Relaxed point defects in Nb3AlC (Cmcm)

Each is one defect in a periodic cell, named by the atoms that it adds and removes. Nearby atoms may have rearranged, and its site needn't be the most stable one. Unless it was free, the lattice is the bulk crystal's, which may come from another functional.

Pt in place of one C atom (Al12C11Nb36Pt), relaxed in r2SCAN:
60
Lattice="-9.7414 0 0 0 -10.8667 0 4.8707 5.4333 8.5321" pbc="T T T"
C -8.114 -5.443 0.006
C -1.619 -5.443 0.006
C -4.867 -5.37 0.12
Pt 0.004 -9.82 0.249
Nb 0.004 -6.855 0.38
Nb -6.461 -6.845 0.388
Nb -3.272 -6.845 0.389
Nb -4.867 -1.482 0.415
Nb -8.08 -1.437 0.366
Nb -1.654 -1.437 0.366
Al -8.16 -8.308 2.056
Al -4.867 -8.257 2.107
Al -1.573 -8.308 2.057
Nb -8.124 -4.967 2.135
Nb -1.609 -4.967 2.135
Al -6.554 -2.758 2.15
Al -3.179 -2.758 2.15
Al 0.004 -2.752 2.139
Nb -6.497 0.436 2.123
Nb -3.236 0.437 2.122
Nb -4.867 -4.851 2.192
Nb 0.004 0.231 2.482
Nb -6.479 -6.875 3.837
Nb -3.254 -6.875 3.837
Nb 0.004 -6.935 3.794
Nb -4.867 -1.468 3.849
Nb -1.626 -1.445 3.91
Nb 1.635 -1.445 3.91
C -1.63 -5.495 4.27
C 1.638 -5.495 4.27
C -4.867 -5.435 4.306
C -6.487 -0.028 4.271
C -3.246 -0.028 4.271
C 0.004 0.01 4.502
Nb -4.866 1.381 4.629
Nb 0.004 -4.149 4.686
Nb -6.553 -3.984 4.714
Nb -3.181 -3.984 4.714
Nb -1.665 1.446 4.673
Nb 1.674 1.446 4.673
Al -1.366 -2.483 6.288
Al 1.374 -2.483 6.288
Nb -1.608 -6.102 6.377
Nb 1.616 -6.102 6.377
Nb -4.866 -5.862 6.407
Al -4.867 -2.732 6.425
Nb -3.236 -0.564 6.41
Nb 3.245 -0.564 6.41
Al -3.325 2.75 6.382
Al 0.004 2.678 6.408
Al 3.334 2.75 6.382
Nb 0.004 -0.264 6.52
Nb -2.762 -3.885 7.803
Nb 2.77 -3.885 7.802
Nb 0.004 -4.033 8.116
Nb -4.866 1.407 8.134
Nb -1.67 1.481 8.163
Nb 1.678 1.481 8.163
C -1.563 5.355 8.509
C 1.571 5.355 8.509

Rh in place of one Nb atom (Al12C12Nb35Rh), relaxed in r2SCAN:
60
Lattice="-9.7414 0 0 0 -10.8667 0 4.8707 5.4333 8.5321" pbc="T T T"
C -6.504 -10.848 0.008
C -3.229 -10.848 0.008
C -4.866 -5.463 0.01
C -8.101 -5.401 0.006
C -1.632 -5.402 0.006
C 0.004 -0.02 0.017
Nb -6.525 -6.88 0.448
Nb -3.208 -6.88 0.447
Nb 0.004 -6.767 0.384
Nb -8.107 -1.433 0.399
Nb -4.867 -1.387 0.385
Nb -1.626 -1.433 0.4
Al -8.331 -8.304 2.135
Al -1.402 -8.304 2.135
Al -4.866 -8.226 2.134
Nb -4.867 -4.972 2.134
Nb -8.112 -4.874 2.135
Nb -1.622 -4.874 2.135
Al -6.453 -2.756 2.135
Al -3.28 -2.756 2.135
Al 0.004 -2.748 2.135
Rh 0.004 0.249 2.135
Nb -6.541 0.528 2.135
Nb -3.193 0.527 2.134
Nb -6.525 -6.88 3.821
Nb -3.208 -6.88 3.822
Nb 0.004 -6.767 3.885
Nb -4.867 -1.387 3.884
Nb -1.626 -1.433 3.869
Nb 1.634 -1.433 3.87
C -4.866 -5.463 4.259
C -1.632 -5.401 4.263
C 1.641 -5.401 4.263
C -6.504 0.018 4.261
C -3.229 0.018 4.261
C 0.004 -0.02 4.252
Nb -6.471 -4.009 4.662
Nb -3.262 -4.008 4.662
Nb 0.004 -3.957 4.683
Nb -1.579 1.412 4.66
Nb 1.587 1.412 4.659
Nb -4.867 1.451 4.664
Nb -4.866 -5.991 6.356
Nb -1.631 -5.893 6.406
Nb 1.639 -5.893 6.406
Al -1.663 -2.671 6.416
Al 1.671 -2.671 6.416
Al -4.866 -2.63 6.407
Nb 0.004 -0.557 6.445
Nb -3.232 -0.46 6.395
Nb 3.24 -0.46 6.395
Al -3.199 2.763 6.386
Al 0.004 2.804 6.394
Al 3.208 2.763 6.386
Nb -3.284 -4.021 8.142
Nb 0.004 -3.983 8.137
Nb 3.292 -4.021 8.141
Nb -1.6 1.425 8.139
Nb 1.609 1.425 8.14
Nb -4.867 1.476 8.119

Rh in place of one Al atom (Al11C12Nb36Rh), relaxed in r2SCAN:
60
Lattice="-9.7414 0 0 0 -10.8667 0 4.8707 5.4333 8.5321" pbc="T T T"
C 0 -10.843 0.001
C -4.871 -5.422 0.006
C -6.496 -0.009 0.005
C -3.246 -0.009 0.005
Nb -6.486 -6.864 0.384
Nb -3.256 -6.864 0.384
Nb 0 -6.874 0.403
Nb -8.148 -1.412 0.383
Nb -4.871 -1.442 0.431
Nb -1.594 -1.412 0.383
Al -8.099 -8.187 2.133
Al -4.871 -8.194 2.133
Al -1.643 -8.187 2.133
Nb -8.139 -4.974 2.133
Nb -1.602 -4.974 2.133
Nb -4.871 -4.877 2.133
Al -6.567 -2.773 2.133
Al -3.175 -2.773 2.133
Rh 0 -2.757 2.133
Nb -6.494 0.502 2.133
Nb -3.247 0.502 2.133
Nb 0 0.552 2.133
Nb -4.871 -1.442 3.835
Nb -6.486 -6.864 3.882
Nb -3.256 -6.864 3.882
Nb 0 -6.874 3.863
Nb -1.594 -1.412 3.884
Nb 1.594 -1.412 3.884
C -4.871 -5.422 4.26
C -1.623 -5.435 4.269
C 1.623 -5.435 4.269
C -6.496 -0.009 4.261
C -3.246 -0.009 4.261
C 0 0.024 4.265
Nb -4.871 1.412 4.648
Nb -6.508 -4 4.661
Nb -3.233 -4 4.661
Nb 0 -4.031 4.663
Nb -1.635 1.437 4.668
Nb 1.635 1.437 4.668
Nb -1.629 -5.954 6.403
Nb 1.629 -5.954 6.403
Nb -4.871 -5.912 6.397
Al -4.871 -2.675 6.389
Al -1.598 -2.668 6.395
Al 1.598 -2.668 6.395
Nb -3.242 -0.521 6.396
Nb 0 -0.479 6.401
Nb 3.242 -0.521 6.396
Al -3.272 2.765 6.403
Al 0 2.758 6.41
Al 3.272 2.765 6.403
Nb -3.236 -3.997 8.13
Nb 0 -4.022 8.15
Nb 3.236 -3.997 8.13
Nb -4.871 1.403 8.135
Nb -1.637 1.434 8.137
Nb 1.637 1.434 8.137
C -3.248 -0.002 8.53
C 3.248 -0.002 8.53

Rh in place of one C atom (Al12C11Nb36Rh), relaxed in r2SCAN:
60
Lattice="-9.7414 0 0 0 -10.8667 0 4.8707 5.4333 8.5321" pbc="T T T"
C -8.111 -5.44 0.005
C -1.622 -5.44 0.004
C -4.867 -5.376 0.108
Rh 0.005 -9.799 0.268
Nb 0.004 -6.851 0.376
Nb -6.462 -6.846 0.395
Nb -3.271 -6.846 0.395
Nb -4.867 -1.482 0.409
Nb -8.084 -1.426 0.37
Nb -1.649 -1.426 0.37
Al -8.165 -8.305 2.06
Al -4.867 -8.258 2.107
Al -1.569 -8.305 2.06
Nb -8.122 -4.963 2.135
Nb -1.611 -4.963 2.135
Al -6.549 -2.757 2.144
Al -3.184 -2.757 2.144
Al 0.004 -2.753 2.132
Nb -6.495 0.439 2.126
Nb -3.238 0.439 2.126
Nb -4.867 -4.853 2.188
Nb 0.004 0.243 2.444
Nb -6.479 -6.875 3.835
Nb -3.254 -6.875 3.835
Nb 0.004 -6.932 3.802
Nb -4.867 -1.473 3.853
Nb -1.625 -1.448 3.907
Nb 1.633 -1.448 3.907
C -1.629 -5.491 4.269
C 1.638 -5.491 4.269
C -4.867 -5.437 4.305
C -6.488 -0.03 4.271
C -3.245 -0.031 4.271
C 0.004 0.004 4.479
Nb -4.867 1.378 4.631
Nb 0.004 -4.133 4.667
Nb -6.544 -3.986 4.71
Nb -3.189 -3.986 4.71
Nb -1.66 1.441 4.674
Nb 1.668 1.441 4.674
Al -1.392 -2.511 6.297
Al 1.4 -2.511 6.297
Nb -1.608 -6.09 6.374
Nb 1.616 -6.09 6.374
Nb -4.867 -5.839 6.426
Al -4.867 -2.734 6.434
Nb -3.236 -0.565 6.408
Nb 3.245 -0.565 6.408
Al 0.004 2.683 6.404
Al -3.326 2.757 6.383
Al 3.335 2.757 6.383
Nb 0.004 -0.296 6.507
Nb -2.805 -3.899 7.839
Nb 2.813 -3.899 7.839
Nb 0.004 -4.037 8.115
Nb -4.866 1.406 8.135
Nb -1.665 1.474 8.153
Nb 1.674 1.474 8.153
C -1.563 5.362 8.511
C 1.572 5.362 8.511

Co in place of one Nb atom (Al12C12CoNb35, net moment 1.7 μB), relaxed in r2SCAN:
60
Lattice="-9.7414 0 0 0 -10.8667 0 4.8707 5.4333 8.5321" pbc="T T T"
C -6.499 -10.848 0.01
C -3.234 -10.849 0.01
C -4.866 -5.457 0
C -8.106 -5.406 0.001
C -1.627 -5.406 0.001
C 0.004 -0.006 0.07
Nb -6.518 -6.876 0.439
Nb -3.215 -6.877 0.438
Nb 0.004 -6.787 0.378
Nb -8.12 -1.419 0.429
Nb -4.867 -1.389 0.386
Nb -1.614 -1.419 0.431
Al -8.284 -8.276 2.134
Al -1.447 -8.277 2.134
Al -4.866 -8.209 2.134
Nb -4.867 -4.971 2.135
Nb -8.109 -4.891 2.135
Nb -1.624 -4.891 2.135
Al -6.452 -2.762 2.135
Al -3.281 -2.762 2.135
Al 0.004 -2.777 2.135
Co 0.006 0.221 2.134
Nb -6.527 0.535 2.134
Nb -3.207 0.535 2.134
Nb -6.518 -6.876 3.829
Nb -3.215 -6.877 3.83
Nb -1.613 -1.419 3.839
Nb 1.621 -1.419 3.84
Nb 0.004 -6.787 3.891
Nb -4.867 -1.389 3.884
C 0.004 -0.006 4.2
C -4.866 -5.458 4.269
C -1.627 -5.406 4.268
C 1.636 -5.406 4.268
C -6.5 0.018 4.259
C -3.234 0.018 4.258
Nb -6.474 -4.008 4.659
Nb -3.259 -4.008 4.657
Nb 0.004 -3.962 4.686
Nb -1.574 1.405 4.654
Nb 1.582 1.406 4.651
Nb -4.867 1.452 4.672
Nb -4.866 -5.977 6.371
Nb -1.629 -5.898 6.41
Nb 1.637 -5.898 6.41
Al -1.663 -2.667 6.411
Al 1.671 -2.667 6.411
Al -4.866 -2.638 6.405
Nb -3.234 -0.464 6.391
Nb 0.004 -0.544 6.431
Nb 3.241 -0.464 6.391
Al -3.2 2.766 6.39
Al 0.005 2.795 6.396
Al 3.208 2.766 6.39
Nb -3.288 -4.028 8.149
Nb 0.004 -3.982 8.129
Nb 3.297 -4.029 8.147
Nb -1.603 1.426 8.143
Nb 1.612 1.426 8.144
Nb -4.867 1.471 8.116

Co in place of one Al atom (Al11C12CoNb36, net moment 1.8 μB), relaxed in r2SCAN:
60
Lattice="-9.7414 0 0 0 -10.8667 0 4.8707 5.4333 8.5321" pbc="T T T"
C -8.12 -5.427 0.005
C -1.621 -5.427 0.005
C -6.5 -0.011 0.004
C -3.242 -0.011 0.004
C 0 -0.001 0.012
Nb -6.493 -6.862 0.39
Nb -3.249 -6.862 0.39
Nb 0 -6.862 0.408
Nb -8.154 -1.446 0.444
Nb -4.871 -1.434 0.397
Nb -1.587 -1.446 0.444
Al -8.103 -8.194 2.133
Al -4.871 -8.192 2.133
Al -1.638 -8.194 2.133
Nb -8.149 -4.891 2.133
Nb -4.871 -4.923 2.133
Nb -1.592 -4.891 2.133
Al -6.499 -2.774 2.133
Al -3.242 -2.774 2.133
Co 0 -2.757 2.133
Nb -6.491 0.5 2.133
Nb -3.25 0.5 2.133
Nb 0 0.549 2.133
Nb -1.587 -1.446 3.822
Nb 1.587 -1.446 3.822
Nb -6.493 -6.862 3.876
Nb -3.249 -6.862 3.876
Nb 0 -6.862 3.858
Nb -4.871 -1.434 3.869
C -4.871 -5.431 4.271
C -1.621 -5.427 4.261
C 1.621 -5.427 4.261
C -6.5 -0.011 4.262
C -3.242 -0.011 4.262
C 0 -0.001 4.254
Nb -6.497 -4.002 4.664
Nb -3.244 -4.002 4.664
Nb 0 -4.009 4.662
Nb -4.871 1.428 4.654
Nb -1.629 1.422 4.67
Nb 1.629 1.422 4.67
Nb -4.871 -5.933 6.406
Nb -1.626 -5.942 6.402
Nb 1.626 -5.942 6.402
Al -4.871 -2.668 6.401
Al -1.614 -2.667 6.392
Al 1.614 -2.667 6.392
Nb -3.245 -0.508 6.396
Nb 0 -0.499 6.392
Nb 3.245 -0.508 6.396
Al -3.256 2.766 6.406
Al 0 2.766 6.397
Al 3.256 2.766 6.406
Nb -3.242 -4.011 8.128
Nb 0 -4.005 8.144
Nb 3.242 -4.011 8.128
Nb -4.871 1.424 8.137
Nb -1.627 1.431 8.134
Nb 1.627 1.431 8.134
C 0 0.002 8.527

Co in place of one C atom (Al12C11CoNb36), relaxed in r2SCAN:
60
Lattice="-9.7414 0 0 0 -10.8667 0 4.8707 5.4333 8.5321" pbc="T T T"
C -8.111 -5.441 0
C -4.867 -5.399 0.007
C -1.622 -5.441 0
C -6.443 -0.032 0.007
C -3.291 -0.032 0.007
Nb -6.468 -6.839 0.404
Nb -3.265 -6.839 0.404
Nb -8.068 -1.444 0.385
Nb -4.867 -1.45 0.408
Nb -1.665 -1.444 0.385
Nb 0.004 -6.847 0.465
Al -8.065 -8.191 2.141
Al -4.867 -8.213 2.128
Al -1.668 -8.191 2.141
Nb -8.117 -4.936 2.138
Nb -4.866 -4.895 2.134
Nb -1.616 -4.937 2.138
Al -6.508 -2.766 2.147
Al -3.225 -2.766 2.147
Al 0.004 -2.745 2.105
Nb -6.479 0.477 2.148
Nb -3.254 0.477 2.148
Nb 0.004 0.57 2.256
Nb 0.004 -6.897 3.837
Nb -6.482 -6.859 3.863
Nb -3.251 -6.859 3.863
Nb -4.867 -1.459 3.891
Nb -1.615 -1.435 3.874
Nb 1.623 -1.435 3.874
C -4.867 -5.402 4.237
C -1.619 -5.453 4.27
C 1.627 -5.453 4.27
C -6.487 -0.013 4.283
C -3.246 -0.013 4.283
C 0.004 -0.005 4.3
Nb 0.004 -4.033 4.627
Nb -6.512 -3.99 4.67
Nb -3.221 -3.99 4.67
Nb -4.867 1.414 4.678
Nb -1.64 1.442 4.675
Nb 1.648 1.442 4.675
Nb -4.867 -5.982 6.316
Nb -1.609 -5.988 6.394
Nb 1.618 -5.988 6.394
Al -1.529 -2.622 6.352
Al 1.538 -2.622 6.352
Nb -3.243 -0.556 6.405
Nb 3.251 -0.556 6.405
Nb 0.004 -0.424 6.407
Al -3.248 2.747 6.394
Al 0.004 2.733 6.403
Al 3.256 2.747 6.394
Al -4.867 -2.751 6.465
Nb 0.004 -4.03 8.125
Nb -2.996 -3.919 8.117
Nb 3.005 -3.919 8.117
Nb -4.867 1.402 8.104
Nb -1.636 1.445 8.142
Nb 1.645 1.445 8.142
Co -4.866 -5.135 8.472

Ti in place of one Nb atom (Al12C12Nb35Ti), relaxed in r2SCAN:
60
Lattice="-9.7414 0 0 0 -10.8667 0 4.8707 5.4333 8.5321" pbc="T T T"
C -6.498 -10.862 0.003
C -3.244 -10.862 0.003
C -8.127 -5.446 0.007
C -4.871 -5.441 0.002
C -1.615 -5.446 0.007
Nb -6.507 -6.864 0.405
Nb -3.235 -6.864 0.405
Ti 0 -6.826 0.368
Nb -8.116 -1.431 0.402
Nb -4.871 -1.421 0.409
Nb -1.625 -1.431 0.402
Al -8.164 -8.185 2.114
Al -4.871 -8.197 2.128
Al -1.578 -8.185 2.114
Nb -8.122 -4.931 2.132
Nb -4.871 -4.933 2.133
Nb -1.619 -4.931 2.132
Al -6.494 -2.772 2.132
Al -3.248 -2.772 2.132
Al 0 -2.768 2.134
Nb -6.503 0.524 2.137
Nb -3.239 0.524 2.137
Nb 0 0.484 2.138
Nb -6.502 -6.871 3.856
Nb -3.239 -6.871 3.856
Nb 0 -6.862 3.897
Nb -4.871 -1.426 3.861
Nb -1.626 -1.433 3.867
Nb 1.626 -1.433 3.867
C -4.871 -5.443 4.263
C -1.624 -5.431 4.269
C 1.624 -5.431 4.269
C -6.495 0.003 4.266
C -3.247 0.003 4.266
C 0 -0.002 4.274
Nb -6.491 -4.005 4.664
Nb -3.25 -4.005 4.664
Nb 0 -3.998 4.674
Nb -4.871 1.436 4.663
Nb -1.62 1.433 4.663
Nb 1.62 1.433 4.663
Nb -4.871 -5.948 6.395
Nb -1.625 -5.937 6.4
Nb 1.625 -5.937 6.4
Al -4.871 -2.663 6.397
Al -1.635 -2.665 6.402
Al 1.635 -2.665 6.402
Nb -3.248 -0.495 6.4
Nb 0 -0.517 6.402
Nb 3.248 -0.495 6.4
Al -3.245 2.763 6.401
Al 0 2.767 6.409
Al 3.245 2.763 6.401
Nb -3.25 -4.008 8.132
Nb 0 -4.002 8.124
Nb 3.25 -4.008 8.132
Nb -4.871 1.415 8.133
Nb -1.624 1.422 8.132
Nb 1.624 1.422 8.132
C -4.871 5.43 8.53

Ti in place of one Al atom (Al11C12Nb36Ti), relaxed in r2SCAN:
60
Lattice="-9.7414 0 0 0 -10.8667 0 4.8707 5.4333 8.5321" pbc="T T T"
C -6.488 -10.855 0.001
C -3.253 -10.855 0.001
C -4.871 -5.428 0.006
Nb -6.491 -6.866 0.394
Nb -3.251 -6.866 0.394
Nb 0 -6.888 0.377
Nb -8.115 -1.402 0.404
Nb -4.871 -1.427 0.418
Nb -1.627 -1.402 0.404
Al -8.122 -8.193 2.133
Al -4.871 -8.185 2.133
Al -1.62 -8.193 2.133
Nb -8.135 -4.976 2.133
Nb -1.607 -4.976 2.133
Nb -4.871 -4.92 2.133
Al -6.536 -2.781 2.133
Al -3.206 -2.781 2.133
Ti 0 -2.81 2.133
Nb -6.496 0.516 2.133
Nb -3.245 0.516 2.133
Nb 0 0.512 2.133
Nb -4.871 -1.427 3.848
Nb -6.491 -6.866 3.872
Nb -3.251 -6.866 3.872
Nb 0 -6.888 3.889
Nb -1.627 -1.402 3.862
Nb 1.627 -1.402 3.862
C -4.871 -5.428 4.261
C -1.62 -5.448 4.269
C 1.62 -5.448 4.269
C -6.488 0.011 4.265
C -3.253 0.011 4.265
C 0 0.017 4.273
Nb -4.871 1.44 4.635
Nb -6.506 -4.01 4.671
Nb -3.236 -4.01 4.671
Nb 0 -4.031 4.657
Nb -1.624 1.442 4.679
Nb 1.624 1.442 4.679
Nb -4.871 -5.919 6.392
Nb -1.624 -5.945 6.404
Nb 1.624 -5.945 6.404
Al -4.871 -2.665 6.379
Al -1.609 -2.664 6.394
Al 1.609 -2.664 6.394
Nb -3.247 -0.511 6.394
Nb 0 -0.486 6.406
Nb 3.247 -0.511 6.394
Al -3.262 2.769 6.404
Al 0 2.768 6.42
Al 3.262 2.769 6.404
Nb -3.246 -3.992 8.119
Nb 3.246 -3.992 8.119
Nb -4.871 1.402 8.141
Nb -1.635 1.424 8.127
Nb 1.635 1.424 8.127
Nb 0 -3.993 8.163
C -4.871 -5.416 8.525
C -3.251 -0.014 8.529
C 3.251 -0.014 8.529

Ti in place of one C atom (Al12C11Nb36Ti), relaxed in r2SCAN:
60
Lattice="-9.7414 0 0 0 -10.8667 0 4.8707 5.4333 8.5321" pbc="T T T"
C -4.867 -5.366 0.06
Ti 0.008 -9.94 0.24
Nb 0.004 -6.858 0.373
Nb -6.454 -6.811 0.419
Nb -3.28 -6.81 0.42
Nb -4.866 -1.496 0.416
Nb -8.087 -1.411 0.36
Nb -1.645 -1.413 0.361
Al -8.131 -8.263 2.082
Al -4.867 -8.265 2.102
Al -1.603 -8.263 2.082
Nb -8.127 -4.963 2.131
Nb -1.605 -4.962 2.131
Al -6.559 -2.762 2.14
Al -3.176 -2.762 2.14
Al 0.005 -2.738 2.111
Nb -6.498 0.438 2.142
Nb -3.237 0.438 2.143
Nb -4.867 -4.843 2.16
Nb 0.002 0.381 2.46
Nb -6.477 -6.874 3.835
Nb -3.257 -6.874 3.835
Nb 0.004 -6.935 3.838
Nb -4.867 -1.485 3.858
Nb -1.618 -1.454 3.894
Nb 1.625 -1.453 3.895
C -1.624 -5.484 4.261
C 1.632 -5.484 4.261
C -4.866 -5.43 4.257
C -6.485 -0.036 4.279
C -3.249 -0.037 4.28
C 0.004 -0.006 4.432
Nb 0.005 -4.097 4.618
Nb -4.867 1.379 4.626
Nb -6.534 -3.995 4.684
Nb -3.199 -3.995 4.683
Nb -1.671 1.444 4.694
Nb 1.679 1.444 4.694
Al -1.442 -2.574 6.31
Al 1.452 -2.574 6.311
Nb -1.605 -6.06 6.37
Nb 1.614 -6.06 6.371
Nb -4.866 -5.814 6.394
Nb -3.244 -0.581 6.403
Nb 3.253 -0.582 6.403
Al 0.004 2.699 6.405
Al -3.334 2.777 6.382
Al 3.343 2.777 6.382
Al -4.867 -2.776 6.46
Nb 0.004 -0.355 6.473
Nb -2.832 -3.896 7.956
Nb 2.841 -3.896 7.96
Nb 0.005 -4.053 8.111
Nb -4.866 1.401 8.139
Nb -1.668 1.467 8.132
Nb 1.676 1.466 8.132
C -3.238 -0.006 8.523
C 3.247 -0.006 8.523
C -1.551 5.348 8.525
C 1.559 5.347 8.526
